Relaxed structures: Mo0.25W0.75Se2 on Bi2Se3

In the stack, the two sheets are strained by up to about 3% to share a cell.

The stack (Bi32Mo7Se104W21), relaxed in r2SCAN+rVV10:
164
Lattice="17.0163 0 0 -8.5081 14.7365 0 0 0 27.7718" pbc="T T F"
Se -0.001 0 7.093
Se 4.256 0.001 7.097
Se 8.507 0 7.093
Se 12.764 0.001 7.097
Se -2.127 3.683 7.097
Se 2.127 3.684 7.097
Se 6.381 3.683 7.097
Se 10.635 3.684 7.097
Se -4.255 7.368 7.093
Se 0.002 7.37 7.097
Se 4.253 7.368 7.093
Se 8.51 7.37 7.097
Se -6.381 11.052 7.097
Se -2.127 11.052 7.097
Se 2.127 11.051 7.097
Se 6.381 11.052 7.097
Bi 0 2.456 8.595
Bi 4.255 2.454 8.596
Bi 8.508 2.456 8.595
Bi 12.763 2.454 8.596
Bi -2.129 6.14 8.597
Bi 2.129 6.142 8.594
Bi 6.379 6.14 8.597
Bi 10.637 6.143 8.594
Bi -4.254 9.824 8.596
Bi 0.001 9.823 8.596
Bi 4.254 9.824 8.595
Bi 8.509 9.823 8.596
Bi -6.383 13.508 8.597
Bi -2.125 13.511 8.594
Bi 2.125 13.508 8.598
Bi 6.383 13.511 8.594
Se 2.127 1.226 10.506
Se 6.38 1.227 10.508
Se 10.636 1.226 10.505
Se 14.889 1.227 10.508
Se -0.003 4.91 10.504
Se 4.26 4.917 10.506
Se 8.505 4.91 10.505
Se 12.768 4.917 10.506
Se -2.127 8.594 10.505
Se 2.126 8.595 10.508
Se 6.382 8.594 10.505
Se 10.635 8.595 10.508
Se -4.258 12.278 10.504
Se 0.006 12.286 10.506
Se 4.25 12.279 10.504
Se 8.514 12.286 10.506
Bi -2.124 3.688 12.411
Bi 2.124 3.685 12.407
Bi 6.384 3.688 12.411
Bi 10.632 3.685 12.407
Bi -4.253 7.367 12.419
Bi 0 7.366 12.41
Bi 4.255 7.367 12.419
Bi 8.508 7.366 12.41
Bi -6.378 11.056 12.411
Bi -2.13 11.053 12.407
Bi 2.13 11.056 12.411
Bi 6.378 11.053 12.406
Bi -8.507 14.735 12.419
Bi -4.254 14.734 12.41
Bi 0.001 14.735 12.419
Bi 4.254 14.734 12.41
Se 0.008 2.466 13.921
Se 4.246 2.45 13.901
Se 8.516 2.466 13.921
Se 12.755 2.451 13.901
Se -2.13 6.141 13.925
Se 2.131 6.137 13.923
Se 6.378 6.141 13.925
Se 10.639 6.136 13.922
Se -4.246 9.834 13.921
Se -0.008 9.819 13.901
Se 4.262 9.834 13.921
Se 8.5 9.819 13.901
Se -6.384 13.509 13.925
Se -2.123 13.505 13.922
Se 2.124 13.509 13.926
Se 6.385 13.505 13.923
Se 2.132 0.525 17.4
Se 10.642 0.528 17.402
Se 7.595 1.57 17.41
Se 16.105 1.568 17.407
Se 4.568 2.63 17.422
Se 13.073 2.627 17.422
Se 1.528 3.679 17.401
Se 10.037 3.678 17.398
Se -1.512 4.727 17.403
Se 6.994 4.726 17.403
Se 3.961 5.781 17.399
Se 12.468 5.781 17.403
Se 0.911 6.841 17.404
Se 9.422 6.843 17.405
Se -2.12 7.893 17.401
Se 6.388 7.894 17.404
Se 3.341 8.939 17.406
Se 11.847 8.937 17.407
Se 0.313 9.996 17.425
Se 8.822 9.994 17.422
Se -2.725 11.049 17.397
Se 5.78 11.047 17.398
Se -5.767 12.094 17.405
Se 2.743 12.094 17.403
Se -0.295 13.15 17.399
Se 8.214 13.152 17.4
Se -3.34 14.209 17.405
Se 5.167 14.21 17.408
Mo 0.31 0.169 19.101
W 8.82 0.165 19.102
W 5.773 1.22 19.113
W 14.289 1.227 19.112
W 2.743 2.271 19.106
Mo 11.247 2.277 19.107
W -0.301 3.324 19.101
W 8.214 3.331 19.102
Mo 5.173 4.383 19.109
W 13.685 4.378 19.109
W 2.135 5.44 19.098
W 10.635 5.433 19.099
Mo -0.907 6.485 19.101
W 7.604 6.481 19.102
W -3.944 7.543 19.101
W 4.557 7.536 19.101
W 1.528 8.585 19.113
Mo 10.033 8.589 19.113
W -1.52 9.644 19.106
W 6.995 9.65 19.106
W -4.546 10.69 19.101
Mo 3.957 10.694 19.102
W 9.421 11.749 19.108
W 0.922 11.757 19.109
Mo -2.121 12.802 19.099
W 6.39 12.799 19.099
W -5.161 13.859 19.101
W 3.341 13.853 19.102
Se 2.131 0.519 20.802
Se 10.64 0.521 20.802
Se -0.901 1.571 20.805
Se 7.605 1.573 20.802
Se 4.563 2.629 20.809
Se 13.07 2.627 20.809
Se 1.526 3.681 20.797
Se 10.034 3.681 20.802
Se -1.509 4.732 20.803
Se 6.997 4.73 20.804
Se 3.954 5.785 20.802
Se 12.462 5.786 20.799
Se 0.913 6.831 20.803
Se 9.423 6.834 20.803
Se -2.121 7.886 20.801
Se 6.386 7.888 20.799
Se -5.158 8.941 20.805
Se 3.352 8.943 20.805
Se 0.309 9.996 20.806
Se 8.817 9.995 20.809
Se 5.777 11.05 20.801
Se -2.729 11.051 20.801
Se -5.764 12.098 20.799
Se 2.746 12.098 20.804
Se -0.302 13.154 20.802
Se 8.209 13.156 20.802
Se -3.338 14.199 20.803
Se 5.169 14.201 20.8
